Relaxed point defects in TiGeO4 (Cmmm)

Each is one defect in a periodic cell, named by the atoms that it adds and removes. Nearby atoms may have rearranged, and its site needn't be the most stable one. Unless it was free, the lattice is the bulk crystal's, which may come from another functional.

Ru in place of one Ti atom (Ge32O128RuTi31, charge +1, atomic moments summing to 2.8 μB), loosely relaxed in r2SCAN:
192
Lattice="0 12.839 0 0 6.4195 -11.5764 -12.7674 6.4195 0" pbc="T T T"
O -1.284 6.419 -10.14
Ge -6.384 9.629 -10.129
O -4.468 9.629 -10.129
O -1.909 9.625 -10.13
Ge -0.002 9.638 -10.114
O -11.484 12.839 -10.14
Ge -9.541 12.839 -10.134
O -7.649 12.839 -10.13
O -5.099 12.839 -10.128
Ge -3.191 12.839 -10.129
O -1.276 12.839 -10.131
O -10.861 16.045 -10.13
O -8.299 16.048 -10.13
Ge -6.384 16.049 -10.13
O -4.468 16.05 -10.129
Ge 0.001 16.04 -10.115
O -1.907 16.052 -10.131
O -11.491 19.258 -10.131
Ge -9.577 19.259 -10.128
O -7.668 19.259 -10.128
O -5.118 19.258 -10.13
Ge -3.227 19.258 -10.134
O -10.859 22.472 -10.13
O -8.299 22.469 -10.129
O -3.188 7.641 -8.686
O -6.385 8.404 -8.682
O 0 8.399 -8.684
Ti -9.575 9.628 -8.681
Ti -3.193 9.631 -8.681
O -6.382 10.855 -8.682
O -0.001 10.857 -8.675
O -9.579 11.618 -8.686
O -3.188 11.614 -8.681
Ti -6.376 12.839 -8.679
Ti 0 12.839 -8.684
O -9.58 14.061 -8.687
O -3.189 14.064 -8.682
O -6.381 14.823 -8.682
O 0.001 14.821 -8.675
Ti -3.192 16.047 -8.681
Ti -9.575 16.051 -8.682
O -6.386 17.274 -8.683
O 0 17.278 -8.685
O -9.578 18.033 -8.681
O -3.188 18.037 -8.686
Ti -6.391 19.258 -8.679
O -9.579 20.484 -8.682
Ti 0 6.419 -8.64
Ge -3.201 6.42 -7.235
O -1.278 6.42 -7.236
O -10.856 9.632 -7.235
O -8.299 9.631 -7.236
Ge -6.384 9.629 -7.235
O -4.469 9.628 -7.236
O -1.911 9.627 -7.235
Ge 0 9.629 -7.23
O -11.49 12.839 -7.236
Ge -9.567 12.839 -7.236
O -7.66 12.839 -7.237
O -5.104 12.839 -7.234
Ge -3.195 12.839 -7.233
O -1.281 12.839 -7.235
O -10.857 16.047 -7.236
O -8.298 16.047 -7.237
Ge -6.384 16.049 -7.235
Ge 0.001 16.049 -7.23
O -4.469 16.05 -7.236
O -1.91 16.051 -7.236
O -11.486 19.258 -7.236
Ge -9.572 19.259 -7.233
O -7.664 19.259 -7.233
O -5.108 19.258 -7.238
O -0.001 4.439 -5.789
O -3.19 5.194 -5.79
Ti -6.384 6.419 -5.788
Ti 0 6.42 -5.763
O -3.191 7.645 -5.79
O -6.384 8.404 -5.788
O 0.001 8.4 -5.789
Ti -9.575 9.629 -5.787
Ti -3.193 9.629 -5.788
O -6.384 10.855 -5.788
O -0.001 10.858 -5.787
O -9.576 11.614 -5.79
O -3.19 11.613 -5.786
Ti -6.384 12.839 -5.788
Ti 0 12.839 -5.813
O -9.577 14.064 -5.79
O -3.191 14.064 -5.787
O -6.383 14.823 -5.788
O 0.001 14.82 -5.787
Ti -9.575 16.049 -5.789
Ti -3.192 16.049 -5.789
O -6.384 17.274 -5.789
O -9.576 18.033 -5.786
O -9.577 20.484 -5.787
Ge -0.001 3.209 -4.346
O -7.66 6.42 -4.339
O -5.104 6.419 -4.343
Ge -3.195 6.419 -4.343
O -1.281 6.42 -4.341
O -10.857 9.628 -4.34
O -8.299 9.628 -4.34
Ge -6.384 9.629 -4.341
O -4.469 9.631 -4.34
O -1.911 9.631 -4.341
Ge 0 9.63 -4.346
O -11.486 12.839 -4.341
Ge -9.573 12.839 -4.343
O -7.664 12.839 -4.343
O -5.108 12.839 -4.339
Ge -3.201 12.839 -4.341
O -1.278 12.839 -4.34
O -8.299 16.05 -4.341
Ge -6.384 16.049 -4.341
O -4.469 16.048 -4.341
O -1.911 16.046 -4.341
O -10.856 16.051 -4.341
O -11.49 19.258 -4.34
Ge -9.567 19.259 -4.341
O 0 1.98 -2.891
Ti -3.193 3.211 -2.895
O -0.001 4.437 -2.901
O -3.188 5.194 -2.895
Ti -6.376 6.419 -2.897
Ti 0 6.42 -2.892
O -9.58 7.641 -2.89
O -3.189 7.645 -2.895
O -6.382 8.404 -2.894
O 0.001 8.402 -2.901
Ti -9.576 9.631 -2.895
Ti -3.192 9.627 -2.895
O -6.386 10.855 -2.894
O 0 10.859 -2.892
O -9.579 11.614 -2.894
O -3.188 11.617 -2.889
Ti -6.391 12.839 -2.897
Ti 0 12.839 -2.937
O -9.579 14.064 -2.895
O -3.188 14.06 -2.89
O -6.385 14.823 -2.894
Ti -9.575 16.047 -2.895
O -6.382 17.274 -2.894
O -9.579 18.037 -2.89
Ge -0.001 3.219 -1.461
Ge -12.766 16.04 -1.462
O -4.468 3.209 -1.447
O -1.909 3.206 -1.446
Ge -9.541 6.42 -1.443
O -7.649 6.42 -1.446
O -5.099 6.419 -1.448
Ge -3.191 6.419 -1.448
O -1.276 6.42 -1.445
O -10.861 9.626 -1.446
O -8.3 9.629 -1.447
Ge -6.384 9.629 -1.447
O -4.468 9.63 -1.447
O -1.907 9.633 -1.446
O -11.491 12.839 -1.446
Ge -9.577 12.839 -1.448
O -7.668 12.839 -1.448
O -5.118 12.839 -1.446
Ge -3.227 12.839 -1.442
O -1.284 12.839 -1.436
O -8.299 16.049 -1.447
Ge -6.384 16.049 -1.447
O -10.859 16.053 -1.446
O -11.484 19.259 -1.437
Ru 0 0 0
O 0 1.971 0
Ti -3.194 3.215 0
O -6.381 4.435 0
O -0.001 4.419 0
O -9.572 5.196 0
O -3.189 5.194 0
Ti -6.368 6.419 0
Ti 0 6.419 0
O -9.573 7.644 -0.001
O -3.189 7.644 0
O -6.38 8.404 0
O 0.001 8.42 0
Ti -9.575 9.635 0.001
Ti -3.192 9.624 -0.001
O -6.387 10.854 0
O 0 10.868 0
O -9.578 11.614 0.001
O -3.195 11.614 0.001
Ti -6.399 12.839 0
O -9.579 14.064 0
O -3.195 14.063 0
O -6.387 14.823 0
Ti -9.574 16.044 0

Cr in place of one Ti atom (CrGe13O52Ti12, charge +2), loosely relaxed in r2SCAN:
78
Lattice="-6.3837 6.4195 2.8941 3.1919 3.2098 8.6823 3.1919 9.6293 0" pbc="T T T"
O 1.971 9.627 1.301
O -1.906 3.203 1.438
O -1.258 6.413 1.448
O 1.296 6.422 1.438
Ge -0.039 9.623 1.433
Ge -0.003 3.199 1.461
O 0.007 1.962 2.884
O 0.015 4.424 2.906
O -3.179 5.196 2.891
Ti 0.03 6.406 2.907
O -3.182 7.651 2.893
O 3.2 7.665 2.872
O 0.039 8.409 2.874
Ti 3.197 9.626 2.945
Ti -3.199 9.653 2.873
O 0.037 10.841 2.873
O -3.191 11.648 2.887
Ti 0.013 12.828 2.888
O -3.187 14.12 2.887
O -5.155 6.423 4.194
Ge -3.143 6.421 4.326
O -1.255 6.418 4.341
O 1.296 6.421 4.345
O -4.472 9.624 4.341
O -1.911 9.634 4.333
Ge 0.002 9.625 4.337
O 1.928 9.632 4.32
Ge -3.18 12.85 4.341
O -1.276 12.836 4.324
O 1.288 12.834 4.346
Ge 0.001 3.207 4.354
O 1.923 3.2 4.363
Ti -3.191 9.639 5.748
O 0.038 4.423 5.814
Ti 0.015 6.425 5.8
O -3.218 7.642 5.766
O 3.195 7.64 5.785
O 0.007 8.405 5.789
Ti 3.193 9.619 5.826
O 0 10.852 5.785
O -3.19 11.617 5.787
O 3.224 11.615 5.809
Ti -0.008 12.831 5.774
O -0.032 14.833 5.761
O -1.282 6.423 7.228
Ge 3.186 6.409 7.231
Ge 0.006 9.632 7.237
O 1.917 9.623 7.241
O 4.477 9.632 7.233
Ge -3.19 12.838 7.233
O -1.291 12.836 7.229
O 1.26 12.838 7.234
Ge 3.148 12.837 7.249
Ge 0.007 16.05 7.221
O -1.916 16.057 7.212
O 1.284 6.42 7.25
O -1.92 9.624 7.253
O 5.162 12.834 7.381
Ti -3.186 9.632 8.63
Cr 3.192 3.212 8.682
O 3.194 5.135 8.687
Ti -0.007 6.43 8.686
O 3.197 7.607 8.687
O -0.031 8.416 8.701
Ti 3.207 9.605 8.702
O -0.033 10.848 8.699
O -3.193 11.591 8.701
O 3.189 11.605 8.681
Ti -0.027 12.852 8.667
O 3.186 14.061 8.683
O -0.009 14.834 8.669
O 0 17.295 8.69
Ge 0.043 9.635 10.141
O -1.29 12.834 10.136
O 1.264 12.844 10.125
Ge 0.008 16.06 10.114
O 1.913 16.053 10.135
O -1.963 9.63 10.27

Cr in place of one Ti atom (CrGe13O52Ti12, atomic moments summing to 1.8 μB), loosely relaxed in r2SCAN:
78
Lattice="-6.3837 6.4195 2.8941 3.1919 3.2098 8.6823 3.1919 9.6293 0" pbc="T T T"
O -1.907 3.196 1.441
O -1.277 6.411 1.445
O 1.285 6.425 1.44
Ge 0.008 9.627 1.444
O 1.926 9.628 1.431
Ge 0.005 3.191 1.452
O 0.005 1.978 2.899
O 0.003 4.429 2.893
O -3.181 5.194 2.891
Cr -6.38 6.418 2.893
Ti 0.005 6.415 2.878
O -3.181 7.652 2.891
O 3.195 7.653 2.896
O 0.009 8.403 2.89
Ti -3.183 9.634 2.914
Ti 3.195 9.63 2.852
O 0.011 10.855 2.891
O -3.187 11.65 2.891
Ti 0.007 12.84 2.895
O -3.191 14.13 2.891
Ge 0.006 3.211 4.347
O 1.916 3.21 4.339
O -5.111 6.42 4.322
Ge -3.192 6.422 4.332
O -1.275 6.418 4.34
O 1.284 6.418 4.338
O -4.471 9.623 4.332
O -1.909 9.638 4.337
Ge 0.005 9.629 4.338
O 1.918 9.628 4.343
O 1.282 12.838 4.343
Ge -3.189 12.857 4.344
O -1.278 12.85 4.335
O 0.01 4.433 5.793
Ti 0.004 6.419 5.779
O -3.196 7.644 5.782
O 3.195 7.637 5.79
O 0.003 8.403 5.786
Ti -3.19 9.633 5.818
Ti 3.196 9.623 5.757
O 0.003 10.855 5.787
O -3.189 11.618 5.783
O 3.202 11.611 5.792
Ti 0.003 12.838 5.796
O -0.003 14.826 5.781
O -1.276 6.42 7.231
O 1.284 6.407 7.24
Ge 3.195 6.399 7.232
O -1.912 9.629 7.231
Ge 0.001 9.628 7.235
O 1.915 9.62 7.237
O 4.477 9.634 7.242
Ge -3.189 12.838 7.233
O -1.278 12.839 7.236
O 1.281 12.839 7.234
Ge 3.198 12.835 7.24
O -1.91 16.047 7.235
Ge 0.001 16.047 7.229
O 5.118 12.837 7.252
O 3.197 5.124 8.683
Ti -0.002 6.417 8.679
O 3.194 7.608 8.682
O -0.005 8.403 8.684
Ti -3.189 9.627 8.722
Ti 3.19 9.623 8.66
O -0.002 10.853 8.684
O -3.188 11.606 8.678
O 3.187 11.607 8.683
Ti 0.001 12.842 8.696
O 3.187 14.061 8.683
O 0.003 14.826 8.681
O 0.001 17.28 8.674
O -1.92 9.629 10.142
Ge -0.001 9.631 10.133
O -1.279 12.832 10.133
O 1.283 12.847 10.129
Ge 0.001 16.066 10.119
O 1.913 16.061 10.133

Cr in place of one Ti atom (CrGe13O52Ti12, charge -2, atomic moments summing to 1.8 μB), loosely relaxed in r2SCAN:
78
Lattice="-6.3837 6.4195 2.8941 3.1919 3.2098 8.6823 3.1919 9.6293 0" pbc="T T T"
O -1.894 3.21 1.449
Ge 0.01 3.191 1.438
O -1.286 6.418 1.445
O 1.28 6.416 1.448
Ge 0.008 9.625 1.447
O 1.898 9.631 1.471
Ti 3.195 9.629 2.822
O 0.013 1.983 2.898
O 0.008 4.431 2.89
O -3.189 5.197 2.891
Cr -6.381 6.419 2.893
Ti 0.001 6.409 2.904
O -3.191 7.648 2.89
O 3.19 7.645 2.896
O 0.001 8.398 2.898
Ti -3.186 9.636 2.898
O -0.001 10.854 2.898
O -3.194 11.612 2.893
Ti 0.001 12.842 2.885
O -3.197 14.071 2.892
Ge 0.009 3.208 4.341
O 1.917 3.214 4.336
Ge -3.195 6.424 4.339
O -1.291 6.418 4.339
O 1.29 6.417 4.338
O -4.462 9.632 4.34
O -1.905 9.628 4.34
Ge 0.004 9.627 4.34
O 1.912 9.628 4.345
O -1.289 12.838 4.344
O 1.299 12.838 4.341
Ge -3.193 12.856 4.329
O -5.085 6.417 4.363
O 0.003 4.435 5.786
Ti 0.002 6.413 5.803
O 3.196 7.641 5.792
O -3.193 7.65 5.789
O 0.004 8.403 5.787
Ti -3.188 9.638 5.819
Ti 3.194 9.619 5.756
O 0.002 10.854 5.787
O -3.19 11.617 5.782
O 3.199 11.608 5.785
Ti 0.004 12.844 5.771
O 0.003 14.821 5.788
O 1.9 3.21 7.21
O -1.293 6.419 7.233
O 1.295 6.419 7.23
Ge 3.199 6.401 7.244
O -1.906 9.629 7.229
Ge 0.002 9.63 7.234
O 1.911 9.629 7.234
O 4.468 9.625 7.234
Ge -3.189 12.838 7.235
O -1.284 12.84 7.236
O 1.297 12.839 7.235
Ge 3.201 12.834 7.236
O -1.911 16.043 7.238
Ge -0.003 16.049 7.231
O 3.204 5.188 8.682
Ti 0.005 6.415 8.688
O 3.201 7.643 8.682
O 0.008 8.403 8.676
Ti 3.193 9.62 8.677
O 0.005 10.859 8.676
O -3.183 11.61 8.678
O 3.197 11.608 8.684
Ti 0.005 12.849 8.67
O 3.195 14.061 8.683
O -0.002 14.827 8.684
O -0.007 17.272 8.677
Ti -3.188 9.628 8.753
O -1.892 9.626 10.103
Ge -0.001 9.632 10.126
O -1.273 12.84 10.127
O 1.293 12.839 10.129
O 1.9 16.047 10.125
Ge -0.004 16.066 10.138

Cr in place of one Ti atom (CrGe13O52Ti12, charge -1, atomic moments summing to 2.7 μB), loosely relaxed in r2SCAN:
78
Lattice="-6.3837 6.4195 2.8941 3.1919 3.2098 8.6823 3.1919 9.6293 0" pbc="T T T"
O -1.913 3.21 1.447
Ge 0.007 3.191 1.439
O -1.282 6.416 1.445
O 1.277 6.415 1.447
Ge 0.009 9.627 1.445
O 1.898 9.627 1.469
Ti 3.194 9.63 2.81
O 0.003 1.984 2.895
O -0.001 4.434 2.885
O -3.183 5.195 2.895
Cr -6.381 6.419 2.893
Ti 0.001 6.416 2.867
O -3.181 7.647 2.894
O 3.194 7.643 2.898
O -0.005 8.4 2.895
Ti -3.184 9.631 2.93
O -0.001 10.857 2.897
O -3.187 11.616 2.895
Ti 0.002 12.842 2.895
O -3.189 14.067 2.894
Ge 0.007 3.21 4.335
O 1.913 3.212 4.335
Ge -3.195 6.422 4.342
O -1.28 6.417 4.34
O 1.28 6.417 4.337
O -4.463 9.633 4.339
O -1.906 9.632 4.341
Ge 0.005 9.628 4.339
O 1.911 9.625 4.345
O -1.271 12.839 4.345
O 1.282 12.839 4.34
Ge -3.19 12.857 4.332
O -5.084 6.42 4.363
Ti 3.195 9.623 5.732
O -0.004 4.435 5.781
Ti 0.002 6.416 5.775
O -3.183 7.648 5.794
O 3.193 7.639 5.791
O 0.001 8.402 5.786
Ti -3.189 9.634 5.842
O 0.005 10.855 5.788
O -3.187 11.619 5.783
O 3.189 11.611 5.78
Ti 0.005 12.84 5.799
O 0.01 14.82 5.793
O 1.898 3.208 7.21
O -1.276 6.418 7.233
O 1.278 6.418 7.229
Ge 3.196 6.4 7.239
O -1.905 9.632 7.229
Ge 0.001 9.629 7.235
O 1.912 9.625 7.233
O 4.469 9.624 7.235
Ge -3.189 12.838 7.235
O -1.273 12.84 7.237
O 1.287 12.84 7.234
Ge 3.201 12.835 7.233
O -1.907 16.044 7.239
Ge 0 16.047 7.237
Ti 3.191 9.626 8.643
O 3.195 5.192 8.68
Ti 0.004 6.415 8.678
O 3.193 7.639 8.679
O 0.008 8.399 8.677
O 0.011 10.858 8.678
O -3.187 11.611 8.676
O 3.188 11.609 8.68
Ti 0.005 12.841 8.707
O 3.19 14.063 8.68
O 0.007 14.825 8.689
O 0.004 17.271 8.679
Ti -3.188 9.626 8.764
O -1.892 9.63 10.106
Ge -0.003 9.63 10.128
O -1.27 12.841 10.128
O 1.288 12.841 10.129
O 1.919 16.047 10.127
Ge -0.001 16.066 10.137

Cr in place of one Ti atom (CrGe32O128Ti31, charge +1, atomic moments summing to 1 μB), loosely relaxed in r2SCAN:
192
Lattice="0 12.839 0 0 6.4195 -11.5764 -12.7674 6.4195 0" pbc="T T T"
O -1.243 6.42 -10.2
O -11.524 12.839 -10.2
Ge -6.384 9.629 -10.13
O -4.467 9.629 -10.128
O -1.905 9.615 -10.134
Ge 0 9.62 -10.123
Ge -9.57 12.839 -10.14
O -7.662 12.839 -10.128
O -5.104 12.839 -10.13
Ge -3.194 12.839 -10.13
O -1.276 12.839 -10.134
O -10.862 16.036 -10.134
O -8.3 16.048 -10.128
Ge -6.384 16.049 -10.13
O -4.467 16.049 -10.128
O -1.905 16.062 -10.135
Ge 0 16.059 -10.124
O -11.491 19.258 -10.134
Ge -9.573 19.258 -10.13
O -7.663 19.259 -10.13
O -5.105 19.258 -10.128
Ge -3.197 19.258 -10.14
O -10.862 22.482 -10.135
O -8.3 22.469 -10.129
Ti 0.001 6.42 -8.664
O -3.168 7.639 -8.693
O -6.384 8.404 -8.682
O 0.001 8.393 -8.688
Ti -3.191 9.632 -8.682
O -6.382 10.854 -8.683
O 0 10.85 -8.682
O -9.598 11.62 -8.693
O -3.187 11.614 -8.683
Ti -6.382 12.839 -8.683
Ti 0 12.839 -8.684
O -9.599 14.058 -8.693
O -3.188 14.064 -8.683
O -6.382 14.824 -8.682
O 0.001 14.828 -8.682
Ti -3.191 16.046 -8.682
Ti -9.576 16.051 -8.682
O -6.385 17.274 -8.683
O 0 17.285 -8.689
O -9.579 18.033 -8.683
O -3.168 18.039 -8.693
Ti -6.384 19.258 -8.683
O -9.58 20.484 -8.684
Ti -9.576 22.466 -8.682
Ge -3.195 6.419 -7.237
O -1.274 6.42 -7.246
O -10.858 9.631 -7.237
O -8.3 9.634 -7.239
Ge -6.383 9.629 -7.236
O -4.466 9.625 -7.239
O -1.909 9.627 -7.237
Ge 0.001 9.632 -7.23
O -11.493 12.839 -7.246
Ge -9.572 12.839 -7.238
O -7.664 12.839 -7.238
O -5.105 12.839 -7.235
Ge -3.194 12.839 -7.233
O -1.279 12.84 -7.235
O -10.858 16.047 -7.236
O -8.3 16.044 -7.238
Ge -6.383 16.049 -7.236
Ge 0.001 16.046 -7.231
O -4.466 16.053 -7.238
O -1.909 16.05 -7.237
O -11.487 19.258 -7.235
Ge -9.572 19.259 -7.233
O -7.662 19.259 -7.235
O -5.102 19.258 -7.238
O 0 4.439 -5.792
O -3.187 5.193 -5.79
Ti -6.383 6.419 -5.788
Ti 0 6.42 -5.773
O -3.188 7.645 -5.791
O -6.383 8.404 -5.788
O 0.001 8.4 -5.791
Ti -9.576 9.629 -5.788
Ti -3.191 9.629 -5.789
O -6.384 10.854 -5.789
O 0 10.859 -5.785
O -9.578 11.613 -5.79
O -3.188 11.613 -5.786
Ti -6.383 12.839 -5.788
Ti 0 12.839 -5.804
O -9.579 14.065 -5.791
O -3.188 14.065 -5.786
O -6.383 14.824 -5.788
O 0.001 14.819 -5.785
Ti -9.576 16.049 -5.788
Ti -3.191 16.049 -5.788
O -6.384 17.273 -5.788
O -9.578 18.032 -5.786
O -9.579 20.484 -5.786
Ge 0 3.213 -4.346
O -7.664 6.419 -4.338
O -5.105 6.419 -4.342
Ge -3.195 6.419 -4.344
O -1.28 6.42 -4.341
O -10.858 9.628 -4.34
O -8.301 9.624 -4.339
Ge -6.384 9.629 -4.341
O -4.467 9.634 -4.339
O -1.909 9.631 -4.34
Ge 0 9.626 -4.346
O -11.487 12.839 -4.341
Ge -9.572 12.839 -4.344
O -7.662 12.839 -4.342
O -5.103 12.839 -4.338
Ge -3.195 12.839 -4.339
O -1.274 12.84 -4.331
Ge -6.383 16.049 -4.341
O -4.466 16.044 -4.338
O -1.909 16.047 -4.339
O -10.858 16.051 -4.34
O -8.3 16.053 -4.338
O -11.493 19.258 -4.331
Ge -9.572 19.258 -4.339
O 0.001 1.973 -2.888
Ti -3.191 3.212 -2.894
O 0 4.431 -2.895
O -3.187 5.194 -2.893
Ti -6.382 6.419 -2.893
Ti 0 6.42 -2.893
O -9.599 7.639 -2.884
O -3.188 7.645 -2.894
O -6.382 8.404 -2.894
O 0.001 8.408 -2.894
Ti -9.576 9.632 -2.894
Ti -3.191 9.627 -2.894
O -6.385 10.854 -2.894
O -0.001 10.866 -2.889
O -9.579 11.614 -2.893
O -3.168 11.62 -2.883
Ti -6.385 12.839 -2.893
Ti 0 12.839 -2.913
O -9.58 14.064 -2.894
O -3.168 14.059 -2.884
O -6.384 14.824 -2.894
Ti -9.576 16.046 -2.895
O -6.382 17.274 -2.894
O -9.598 18.039 -2.884
Ge 0.001 3.201 -1.454
Ge 0 9.639 -1.453
O -4.467 3.209 -1.448
O -1.905 3.196 -1.442
Ge -9.57 6.42 -1.437
O -7.662 6.42 -1.448
O -5.104 6.419 -1.447
Ge -3.194 6.42 -1.446
O -1.276 6.42 -1.442
O -10.862 9.616 -1.442
O -8.3 9.628 -1.448
Ge -6.383 9.629 -1.447
O -4.467 9.63 -1.449
O -1.905 9.642 -1.443
O -11.491 12.839 -1.442
Ge -9.572 12.839 -1.446
O -7.663 12.839 -1.446
O -5.105 12.839 -1.448
Ge -3.197 12.839 -1.436
O -1.243 12.84 -1.377
O -8.3 16.049 -1.449
Ge -6.383 16.049 -1.447
O -10.862 16.063 -1.442
O -11.524 19.259 -1.378
Cr 0 0.002 -0.001
O 0.001 1.909 0
Ti -3.195 3.214 0
O -6.383 4.434 0
O 0 4.402 0
O -9.573 5.193 0
O -3.189 5.193 0
Ti -6.383 6.419 0
Ti 0 6.42 0
O -9.574 7.646 -0.001
O -3.19 7.646 0
O -6.383 8.404 0
O 0.001 8.437 0
Ti -9.572 9.633 0
Ti -3.195 9.625 0
O -6.384 10.854 0
O -0.001 10.93 -0.001
O -9.576 11.613 0
O -3.193 11.612 0
Ti -6.384 12.839 0
O -9.577 14.065 0
O -3.194 14.066 0
O -6.383 14.824 0
Ti -9.572 16.045 0
